Relaxed crystal structures

Pr5NiPb3 (P63/mcm), relaxed in r2SCAN:
{"group": "P6_3/mcm", "cell": {"a": 9.502, "c": 7.064}, "sites": [["Pr", "4d", "1/3", "2/3", 0], ["Pr", "6g", 0.2392, 0, 0.25], ["Ni", "2b", 0, 0, 0], ["Pb", "6g", 0.6001, 0, 0.25]]}

Zr5NiPb3 (P63/mcm), relaxed in r2SCAN:
{"group": "P6_3/mcm", "cell": {"a": 8.746, "c": 5.913}, "sites": [["Zr", "4d", "1/3", "2/3", 0], ["Zr", "6g", 0.2471, 0, 0.25], ["Ni", "2b", 0, 0, 0], ["Pb", "6g", 0.6079, 0, 0.25]]}

Cs5NiPt3 (P-62m), relaxed in r2SCAN:
{"group": "P-62m", "cell": {"a": 8.924, "c": 5.246}, "sites": [["Cs", "3g", 0.7309, 0, 0.5], ["Cs", "2c", "1/3", "2/3", 0], ["Ni", "1a", 0, 0, 0], ["Pt", "3f", 0.2699, 0, 0]]}

Ba3NiPt5 (P-3m1), relaxed in r2SCAN:
{"group": "P-3m1", "cell": {"a": 5.645, "c": 13.522}, "sites": [["Ba", "2c", 0, 0, 0.3762], ["Ba", "2d", "1/3", "2/3", 0.0417], ["Ba", "2d", "1/3", "2/3", 0.294], ["Ni", "2d", "1/3", "2/3", 0.6653], ["Pt", "1a", 0, 0, 0], ["Pt", "3f", 0.5, 0, 0.5], ["Pt", "6i", 0.1681, 0.8319, 0.8277]]}

Ba3NiPd5 (P-3m1), relaxed in r2SCAN:
{"group": "P-3m1", "cell": {"a": 5.676, "c": 13.451}, "sites": [["Ba", "2c", 0, 0, 0.3749], ["Ba", "2d", "1/3", "2/3", 0.0411], ["Ba", "2d", "1/3", "2/3", 0.2951], ["Ni", "2d", "1/3", "2/3", 0.6641], ["Pd", "1a", 0, 0, 0], ["Pd", "3f", 0.5, 0, 0.5], ["Pd", "6i", 0.1684, 0.8316, 0.8271]]}

Ba3NiPd5 (Imm2), relaxed in PBEsol:
{"group": "Imm2", "cell": {"a": 5.595, "b": 16.456, "c": 7.818}, "sites": [["Ba", "2a", 0, 0, 0.503], ["Ba", "4d", 0, 0.333, 0.5044], ["Ba", "2b", 0, 0.5, 0.2498], ["Ba", "4d", 0, 0.1662, 0.2514], ["Ni", "4d", 0, 0.0791, 0.873], ["Pd", "4c", 0.2457, 0, 0.1126], ["Pd", "8e", 0.2519, 0.3367, 0.134], ["Pd", "4d", 0, 0.2456, 0.8857], ["Pd", "4d", 0, 0.416, 0.8723]]}

Sr3NiPd5 (P-3m1), relaxed in r2SCAN:
{"group": "P-3m1", "cell": {"a": 5.572, "c": 13.125}, "sites": [["Sr", "2c", 0, 0, 0.3754], ["Sr", "2d", "1/3", "2/3", 0.0408], ["Sr", "2d", "1/3", "2/3", 0.2951], ["Ni", "2d", "1/3", "2/3", 0.6639], ["Pd", "1a", 0, 0, 0], ["Pd", "3f", 0.5, 0, 0.5], ["Pd", "6i", 0.1681, 0.8319, 0.8265]]}

Cs5NiBi3 (Cmcm), no spin, relaxed in r2SCAN:
{"group": "Cmcm", "cell": {"a": 6.543, "b": 39.845, "c": 6.692}, "sites": [["Cs", "4c", 0, 0.4804, 0.25], ["Cs", "4c", 0, 0.6074, 0.25], ["Cs", "4c", 0, 0.8643, 0.25], ["Cs", "4c", 0, 0.1953, 0.25], ["Cs", "4c", 0, 0.7476, 0.25], ["Ni", "4c", 0, 0.9994, 0.25], ["Bi", "8f", 0, 0.0508, 0.0097], ["Bi", "4c", 0, 0.3069, 0.25]]}

Cs2NiBi2 (Cmcm), no spin, relaxed in r2SCAN:
{"group": "Cmcm", "cell": {"a": 6.63, "b": 19.356, "c": 6.592}, "sites": [["Cs", "4c", 0, 0.4568, 0.25], ["Cs", "4c", 0, 0.7087, 0.25], ["Ni", "4c", 0, 1.0004, 0.25], ["Bi", "8f", 0, 0.106, 0.0033]]}

Ba3NiPd5 (Cm), relaxed in r2SCAN:
{"group": "Cm", "cell": {"a": 9.746, "b": 16.881, "c": 9.717, "beta": 109.52}, "sites": [["Ba", "2a", 0.25, 0, 0.75], ["Ba", "4b", 0.2499, 0.333, 0.7548], ["Ba", "2a", 0.7499, 0, 0.2512], ["Ba", "4b", 0.748, 0.3342, 0.2496], ["Ba", "2a", 0.8744, 0, 0.6298], ["Ba", "4b", 0.8748, 0.333, 0.6271], ["Ba", "2a", 0.3733, 0, 0.1256], ["Ba", "4b", 0.3746, 0.3338, 0.1277], ["Ni", "2a", 0.055, 0, 0.1691], ["Ni", "2a", 0.8318, 0, 0.9462], ["Ni", "4b", 0.0551, 0.0743, 0.9453], ["Pd", "4b", 0.0616, 0.3328, 0.1896], ["Pd", "4b", 0.808, 0.3383, 0.941], ["Pd", "4b", 0.0719, 0.4166, 0.9416], ["Pd", "4b", 0.0578, 0.2448, 0.941], ["Pd", "2a", 0.5708, 0, 0.6944], ["Pd", "2a", 0.3078, 0, 0.4304], ["Pd", "4b", 0.5612, 0.0837, 0.4405], ["Pd", "4b", 0.5599, 0.3393, 0.6942], ["Pd", "4b", 0.312, 0.3336, 0.4408], ["Pd", "4b", 0.5597, 0.4179, 0.4291], ["Pd", "4b", 0.5629, 0.251, 0.4428]]}

Sr3NiPt5 (P-3m1), relaxed in r2SCAN:
{"group": "P-3m1", "cell": {"a": 5.531, "c": 13.107}, "sites": [["Sr", "2c", 0, 0, 0.3766], ["Sr", "2d", "1/3", "2/3", 0.0416], ["Sr", "2d", "1/3", "2/3", 0.294], ["Ni", "2d", "1/3", "2/3", 0.6642], ["Pt", "1a", 0, 0, 0], ["Pt", "3f", 0.5, 0, 0.5], ["Pt", "6i", 0.168, 0.832, 0.8269]]}

K3NiPt5 (P-3m1), relaxed in r2SCAN:
{"group": "P-3m1", "cell": {"a": 5.478, "c": 13.166}, "sites": [["K", "2c", 0, 0, 0.3776], ["K", "2d", "1/3", "2/3", 0.042], ["K", "2d", "1/3", "2/3", 0.292], ["Ni", "2d", "1/3", "2/3", 0.6664], ["Pt", "1a", 0, 0, 0], ["Pt", "3f", 0.5, 0, 0.5], ["Pt", "6i", 0.1685, 0.8315, 0.8294]]}

Sr3NiPt5 (Imma), relaxed in r2SCAN:
{"group": "Imma", "cell": {"a": 5.529, "b": 16.291, "c": 7.734}, "sites": [["Sr", "4e", 0, 0.25, 0.373], ["Sr", "8h", 0, 0.0838, 0.6244], ["Ni", "4a", 0, 0, 0], ["Pt", "8h", 0, 0.1622, -0.0011], ["Pt", "4d", 0.25, 0.25, 0.75], ["Pt", "8g", 0.25, 0.0771, 0.25]]}

Sr3NiPt5 (Imma), no spin, relaxed in r2SCAN:
{"group": "Imma", "cell": {"a": 8.612, "b": 12.897, "c": 7.44}, "sites": [["Sr", "4c", 0.25, 0.25, 0.25], ["Sr", "8g", 0.25, 0.5812, 0.25], ["Ni", "4e", 0, 0.25, 0.5799], ["Pt", "4e", 0, 0.25, 0.897], ["Pt", "8h", 0, 0.086, 0.0812], ["Pt", "8h", 0, 0.0888, 0.4226]]}

Sr3NiPt5 (R-3m), relaxed in r2SCAN:
{"group": "R-3m", "cell": {"a": 5.524, "c": 39.756}, "sites": [["Sr", "6c", 0, 0, 0.3188], ["Sr", "6c", 0, 0, 0.2353], ["Sr", "6c", 0, 0, 0.4597], ["Ni", "6c", 0, 0, 0.1129], ["Pt", "3a", 0, 0, 0], ["Pt", "9d", 0.5, 0, 0.5], ["Pt", "18h", 0.1663, 0.8337, 0.0579]]}
